Relaxed surfaces of BeHgZn2Te4 (P-42m)

Miller indices refer to the conventional cell with roughly a = 6.1 Å, c = 6.0 Å. A slab's termination, or an adsorbate's site, needn't be the most stable one. Unless it was free, the lattice is the bulk crystal's, which may come from another functional.

A (110) slab (3 Be, 3 Hg, 12 Te and 6 Zn atoms), relaxed in r2SCAN+rVV10 with the first 8 atoms held:
24
Lattice="6.0341 0 0 0 8.6296 0 0 0 25.2292" pbc="T T F"
Te 1.501 4.315 11.445
Zn 3.017 2.157 11.627
Zn 3.017 6.472 11.627
Te 1.501 0 11.809
Be 0 0 13.784
Te 4.533 1.975 13.784
Hg 0 4.315 13.784
Te 4.533 6.654 13.784
Te 1.668 0 6.908
Te 1.19 4.315 7.328
Zn 2.61 2.217 7.855
Zn 2.61 6.413 7.855
Hg 0.213 0 9.287
Te 4.586 2.299 9.513
Be 6.016 4.315 9.454
Te 4.586 6.33 9.513
Te 1.541 0 15.727
Zn 3.068 2.152 16.006
Zn 3.068 6.478 16.006
Te 1.524 4.315 16.118
Be 5.617 4.315 17.508
Hg 5.588 0 17.633
Te 4.414 2.391 18.259
Te 4.414 6.239 18.259

A (001) slab (3 Be, 3 Hg, 12 Te and 6 Zn atoms), relaxed in r2SCAN+rVV10:
24
Lattice="6.1021 0 0 0 6.1021 0 0 0 32.3622" pbc="T T F"
Zn 0 3.051 8.532
Te 4.6 1.125 8.573
Te 1.502 4.977 8.573
Hg 3.051 3.051 9.993
Be 0 0 10.223
Te 1.413 1.449 11.652
Te 4.689 4.653 11.652
Zn 3.051 0 13.141
Zn 0 3.051 13.196
Te 4.701 1.381 14.682
Te 1.401 4.721 14.682
Be 0 0 16.181
Hg 3.051 3.051 16.181
Te 1.381 1.401 17.68
Te 4.721 4.701 17.68
Zn 3.051 0 19.166
Zn 0 3.051 19.221
Te 4.653 1.413 20.71
Te 1.449 4.689 20.71
Be 0 0 22.139
Hg 3.051 3.051 22.369
Zn 3.051 0 23.83
Te 1.125 1.502 23.789
Te 4.977 4.6 23.789

A (101) slab (3 Be, 3 Hg, 12 Te and 6 Zn atoms), relaxed in r2SCAN+rVV10 with the first 8 atoms held:
24
Lattice="6.1021 0 0 0 8.5817 0 0 0 25.1676" pbc="T T F"
Te 1.397 4.305 11.421
Hg 3.051 2.073 11.516
Zn 3.051 6.364 11.516
Te 1.397 8.423 11.612
Te 4.705 6.437 13.576
Te 4.705 1.953 13.747
Zn 0 4.195 13.662
Be 0 8.485 13.662
Te 1.372 0.066 6.993
Te 1.144 4.148 7.202
Hg 2.658 6.358 7.72
Zn 2.623 2.145 7.818
Te 4.734 2.174 9.286
Be 0.003 4.237 9.349
Zn 0.099 8.524 9.284
Te 4.746 6.3 9.476
Te 1.456 8.534 15.65
Zn 3.085 2.035 15.87
Te 1.447 4.125 15.86
Hg 3.215 6.34 15.987
Be 5.723 4.139 17.411
Zn 5.691 8.478 17.439
Te 4.524 2.142 18.076
Te 4.785 6.186 18.296

A (100) slab (3 Be, 3 Hg, 12 Te and 6 Zn atoms), relaxed in r2SCAN+rVV10 with the first 14 atoms held:
24
Lattice="6.0341 0 0 0 6.1021 0 0 0 32.5662" pbc="T T F"
Te 4.533 1.397 11.578
Te 1.501 4.705 11.578
Zn 3.017 0 13.232
Hg 0 3.051 13.232
Te 1.501 1.397 14.886
Te 4.533 4.705 14.886
Be 0 0 16.283
Zn 3.017 3.051 16.283
Te 4.533 1.397 17.68
Te 1.501 4.705 17.68
Zn 3.017 0 19.334
Hg 0 3.051 19.334
Te 1.501 1.397 20.988
Te 4.533 4.705 20.988
Hg 0 3.051 8.226
Te 1.686 1.147 8.688
Te 4.348 4.955 8.688
Zn 3.017 3.051 10.129
Be 0 0 10.18
Be 0 0 22.385
Zn 3.017 3.051 22.437
Te 4.826 1.632 23.881
Te 1.208 4.47 23.881
Zn 3.017 0 23.969

A (201) slab (4 Be, 4 Hg, 16 Te and 8 Zn atoms), relaxed in r2SCAN+rVV10 with the first 14 atoms held:
32
Lattice="6.1021 0 0 0 13.5231 0 0 0 26.5124" pbc="T T F"
Be 0 2.631 11.214
Hg 3.051 9.393 11.214
Te 4.705 0.661 11.783
Te 1.397 7.307 12.013
Zn 3.051 5.324 12.576
Zn 0 12.085 12.576
Te 1.397 3.341 13.138
Te 4.705 9.986 13.368
Hg 3.051 1.255 13.937
Be 0 8.016 13.937
Te 4.705 6.046 14.506
Te 1.397 12.691 14.736
Zn 0 3.947 15.298
Zn 3.051 10.709 15.298
Te 4.336 12.419 7.814
Zn 5.985 0.586 8.528
Te 4.599 8.637 8.917
Be 5.55 10.784 9.112
Te 1.543 2.241 9.268
Zn 2.951 0.068 9.84
Zn 5.617 6.734 10.331
Te 1.352 11.49 10.425
Te 4.502 4.434 10.501
Te 1.249 8.853 15.898
Te 4.655 1.821 16.137
Hg 2.602 6.52 16.197
Be 5.995 13.28 16.659
Te 4.869 11.145 17.256
Zn 2.48 2.37 17.439
Te 1.246 4.583 17.551
Hg 2.942 12.508 18.371
Te 0.961 0.663 18.733
